Relaxed structures: Y3TlZnP4

One point defect at a time was put into Y3TlZnP4: Zn vacancy; Y vacancy. The perfect cell has 36 atoms. Its lattice was held, and the atoms relaxed.

A neutral Zn vacancy in Y3TlZnP4 (P-43m), 36-atom cell, relaxed in PBE (VASP):
{"group": "I-43m", "cell": {"a": 12.972}, "sites": [["P", "8c", 0.1206, 0.1206, 0.8794], ["P", "24g", 0.1106, 0.1106, 0.3872], ["Tl", "8c", 0.249, 0.249, 0.751], ["Y", "12d", 0, 0.25, 0.5], ["Y", "12e", 0, 0, 0.2443], ["Zn", "6b", 0, 0, 0.5]]}

A neutral Y vacancy in Y3TlZnP4 (P-43m), 36-atom cell, spin-polarized, relaxed in PBE (VASP):
{"group": "I-42m", "cell": {"a": 12.972, "c": 12.972}, "sites": [["P", "8i", 0.1131, 0.1131, 0.8645], ["P", "8i", 0.1184, 0.1184, 0.3445], ["P", "16j", 0.1089, 0.3862, 0.6367], ["Tl", "8i", 0.2397, 0.2397, 0.4912], ["Y", "2a", 0, 0, 0], ["Y", "4c", 0, 0.5, 0], ["Y", "16j", 0.0003, 0.2518, 0.7561], ["Zn", "4d", 0, 0.5, 0.25], ["Zn", "4e", 0, 0, 0.2664]]}
